Relaxed point defects in Hf5N2 (C2/c)

Each is one defect in a periodic cell, named by the atoms that it adds and removes. Nearby atoms may have rearranged, and its site needn't be the most stable one. Unless it was free, the lattice is the bulk crystal's, which may come from another functional.

Ir in place of one N atom (Hf60IrN23), relaxed in r2SCAN:
84
Lattice="3.0547 0 -11.8016 8.6277 -8.2537 -5.8961 -8.6277 -8.2537 5.8961" pbc="T T T"
Hf 10.986 -8.124 -16.208
Hf 6.471 -10.57 -13.908
Hf 6.496 -5.099 -13.927
N 8.461 -9.597 -13.56
N 5.524 -12.348 -12.98
N 5.505 -6.852 -12.963
Hf 7.488 -7.834 -12.608
Hf 4.546 -14.19 -12.422
Hf 4.574 -8.653 -12.024
Hf 4.571 -3.178 -12.005
Hf 5.69 -11.405 -10.96
Hf 5.722 -5.915 -10.969
N 7.73 -6.896 -10.624
Hf 2.7 -10.448 -10.317
Hf 2.681 -5.003 -10.316
N 4.75 -9.592 -10.023
N 4.735 -4.147 -10.012
Hf 6.739 -8.665 -9.68
Hf 3.642 -13.016 -9.051
Hf 3.804 -7.806 -9.077
Hf 3.846 -2.348 -9.037
Hf 0.787 -3.12 -8.657
Hf 0.789 -14.183 -8.606
Hf 0.789 -8.66 -8.62
Hf 4.925 -10.523 -8.021
Hf -2.104 -7.842 -8.043
Hf 4.97 -5.078 -8.014
N -0.129 -12.38 -7.669
N 6.934 -9.612 -7.706
N -0.123 -6.844 -7.697
Hf 1.926 -5.967 -7.386
Hf 1.887 -11.46 -7.32
Hf 1.882 -0.501 -7.324
N -3.124 -9.628 -7.096
N 3.967 -6.843 -7.071
N 3.99 -12.35 -7.026
Hf 5.943 -7.855 -6.75
Hf -1.101 -5.062 -6.77
Hf -1.115 -10.612 -6.746
Hf 3.044 -14.167 -6.119
Hf 3.032 -8.639 -6.108
Hf 3.035 -3.168 -6.111
Hf 0.021 -13.361 -5.679
Hf 0.05 -7.849 -5.697
Hf 0.013 -2.347 -5.673
Hf -2.804 -8.781 -5.111
Hf 4.205 -5.906 -5.077
Hf 4.19 -11.396 -5.049
N -0.935 -4.153 -4.767
N -0.858 -9.67 -4.715
N 6.173 -6.892 -4.73
Hf 1.158 -16.001 -4.393
Hf 1.161 -10.507 -4.415
Hf 1.166 -5.007 -4.424
Ir -4.142 -6.844 -4.18
N 3.184 -9.621 -4.11
N 3.225 -4.144 -4.117
Hf -1.883 -11.452 -3.788
Hf 5.13 -8.647 -3.745
Hf -1.713 -5.943 -3.745
Hf 2.311 -13.299 -3.26
Hf 2.254 -7.828 -3.152
Hf 2.274 -2.357 -3.172
Hf -0.756 -14.133 -2.757
Hf -0.758 -3.16 -2.752
Hf -0.735 -8.693 -2.693
Hf -3.613 -7.878 -1.894
N -1.671 -12.36 -1.777
N -1.636 -6.853 -1.737
Hf 0.383 -11.49 -1.475
Hf 0.403 -5.967 -1.456
Hf 0.389 -0.527 -1.436
N -4.66 -9.653 -1.159
Hf -2.633 -10.61 -0.794
Hf -2.633 -5.028 -0.848
Hf -1.531 -2.371 0.148
Hf -1.444 -13.406 0.199
Hf -1.503 -7.831 0.267
Hf -4.429 -8.695 0.865
N -2.426 -9.669 1.2
N -2.439 -4.136 1.157
N -5.397 -6.887 1.769
Hf -3.388 -11.451 2.13
Hf -3.394 -5.931 2.098

V in place of one Hf atom (Hf59N24V, net moment 1.3 μB), relaxed in r2SCAN:
84
Lattice="3.0547 0 -11.8016 8.6277 -8.2537 -5.8961 -8.6277 -8.2537 5.8961" pbc="T T T"
Hf 6.481 -10.589 -13.926
Hf 6.491 -5.086 -13.927
N 8.478 -9.614 -13.584
N 5.495 -12.364 -12.974
N 5.493 -6.858 -12.97
Hf 7.482 -7.846 -12.626
Hf 4.563 -14.157 -12.014
Hf 4.564 -8.662 -12.014
Hf 4.562 -3.152 -12.019
Hf 5.72 -11.421 -10.974
Hf 5.726 -5.911 -10.977
N 7.718 -6.893 -10.634
Hf 2.671 -16.038 -10.34
Hf 2.674 -10.532 -10.319
Hf 2.671 -5.012 -10.329
N 4.733 -9.655 -10.009
N 4.733 -4.133 -10.021
Hf 6.729 -8.67 -9.673
Hf 3.803 -7.85 -9.068
Hf 3.792 -2.339 -9.06
Hf 3.773 -13.396 -9.015
Hf 0.786 -14.195 -8.65
Hf 0.777 -8.664 -8.633
Hf 0.778 -3.157 -8.639
Hf 4.945 -10.617 -8.015
Hf -2.149 -7.835 -8.044
Hf 4.952 -5.081 -8.026
N -0.134 -12.388 -7.676
N 6.941 -9.63 -7.682
N -0.149 -6.861 -7.688
Hf 1.908 -5.987 -7.378
Hf 1.894 -0.438 -7.384
Hf 1.928 -11.541 -7.345
N -3.125 -9.61 -7.081
N 3.969 -6.865 -7.072
N 3.948 -12.426 -7.029
Hf -1.131 -10.595 -6.728
Hf 5.959 -7.845 -6.729
Hf -1.141 -5.088 -6.728
Hf 3.032 -8.674 -6.131
Hf 3.041 -3.134 -6.117
V 3.09 -14.107 -6.034
Hf 0.052 -13.368 -5.689
Hf 0.013 -7.841 -5.687
Hf 0.023 -2.337 -5.686
Hf 4.174 -11.43 -5.06
Hf -2.904 -8.662 -5.086
Hf 4.188 -5.913 -5.08
N -0.915 -9.643 -4.736
N 6.177 -6.896 -4.738
N -0.915 -4.137 -4.734
Hf 1.171 -15.993 -4.459
Hf 1.142 -10.508 -4.421
Hf 1.147 -5.007 -4.428
N 3.2 -9.636 -4.122
N -3.9 -6.896 -4.125
N 3.213 -4.13 -4.121
Hf -1.9 -11.419 -3.779
Hf 5.196 -8.672 -3.779
Hf -1.911 -5.911 -3.771
Hf 2.277 -13.34 -3.186
Hf 2.272 -7.84 -3.17
Hf 2.28 -2.335 -3.17
Hf -0.74 -14.167 -2.736
Hf -0.747 -8.659 -2.737
Hf -0.742 -3.164 -2.735
Hf -3.666 -7.844 -2.129
N -1.682 -12.368 -1.783
N -1.681 -6.864 -1.778
Hf 0.379 -11.493 -1.474
Hf 0.378 -5.985 -1.474
Hf 0.379 -0.489 -1.485
N -4.665 -9.581 -1.171
Hf -2.664 -10.59 -0.824
Hf -2.697 -5.114 -0.808
Hf -1.51 -13.349 0.215
Hf -1.494 -7.855 0.219
Hf -1.523 -2.354 0.208
Hf -4.423 -8.618 0.81
N -2.441 -9.642 1.172
N -2.454 -4.149 1.167
N -5.422 -6.849 1.734
Hf -3.42 -11.422 2.127
Hf -3.418 -5.924 2.125

V in place of one N atom (Hf60N23V), relaxed in r2SCAN:
84
Lattice="3.0547 0 -11.8016 8.6277 -8.2537 -5.8961 -8.6277 -8.2537 5.8961" pbc="T T T"
Hf 11.023 -8.148 -16.427
Hf 6.484 -10.595 -13.927
Hf 6.517 -5.099 -13.935
N 8.49 -9.606 -13.59
N 5.511 -12.384 -12.965
N 5.523 -6.845 -12.976
Hf 7.513 -7.839 -12.64
Hf 4.52 -14.189 -12.089
Hf 4.587 -8.635 -12.038
Hf 4.574 -3.139 -12.004
Hf 5.756 -11.369 -11.009
Hf 5.742 -5.902 -10.986
N 7.738 -6.881 -10.649
Hf 2.701 -10.431 -10.324
Hf 2.687 -5.003 -10.333
N 4.762 -9.594 -10.04
N 4.743 -4.139 -10.016
Hf 6.752 -8.644 -9.704
Hf 3.72 -12.893 -9.17
Hf 3.81 -7.805 -9.093
Hf 3.84 -2.345 -9.062
Hf 0.857 -14.214 -8.652
Hf 0.804 -3.13 -8.673
Hf 0.774 -8.662 -8.607
Hf 4.949 -10.518 -8.027
Hf -2.134 -7.836 -8.03
Hf 4.968 -5.087 -8.028
N -0.125 -12.392 -7.689
N 6.96 -9.607 -7.723
N -0.145 -6.847 -7.689
Hf 1.912 -5.976 -7.386
Hf 1.96 -0.48 -7.4
Hf 1.884 -11.462 -7.345
N 3.986 -12.331 -7.057
N -3.123 -9.6 -7.068
N 3.96 -6.854 -7.084
Hf 5.932 -7.848 -6.779
Hf -1.129 -10.595 -6.731
Hf -1.133 -5.083 -6.739
Hf 3.065 -14.174 -6.185
Hf 3.015 -8.651 -6.131
Hf 3.045 -3.181 -6.106
Hf 0.05 -13.353 -5.697
Hf 0.023 -7.842 -5.686
Hf 0.04 -2.346 -5.707
Hf 4.18 -11.416 -5.07
Hf 4.191 -5.924 -5.087
Hf -2.903 -8.699 -5.04
N 6.151 -6.908 -4.763
N -0.917 -4.156 -4.751
N -0.898 -9.636 -4.723
Hf 1.168 -16.012 -4.44
Hf 1.145 -10.513 -4.419
Hf 1.149 -5.024 -4.428
N 3.185 -9.641 -4.124
N 3.23 -4.153 -4.115
Hf -1.882 -11.425 -3.778
Hf 5.15 -8.679 -3.784
Hf -1.879 -5.93 -3.748
V -4.772 -6.887 -3.464
Hf 2.284 -13.351 -3.193
Hf 2.271 -7.838 -3.166
Hf 2.284 -2.36 -3.174
Hf -0.752 -3.168 -2.77
Hf -0.731 -14.159 -2.743
Hf -0.697 -8.666 -2.714
Hf -3.473 -7.996 -1.901
N -1.665 -12.376 -1.772
N -1.605 -6.838 -1.745
Hf 0.401 -11.525 -1.452
Hf 0.407 -5.958 -1.475
Hf 0.419 -0.506 -1.538
N -4.641 -9.684 -1.139
Hf -2.661 -5.054 -0.86
Hf -2.624 -10.632 -0.789
Hf -1.532 -2.38 0.139
Hf -1.48 -13.411 0.205
Hf -1.485 -7.824 0.261
Hf -4.422 -8.701 0.868
N -2.437 -4.15 1.141
N -2.425 -9.656 1.199
N -5.404 -6.891 1.754
Hf -3.378 -11.459 2.125
Hf -3.416 -5.921 2.106
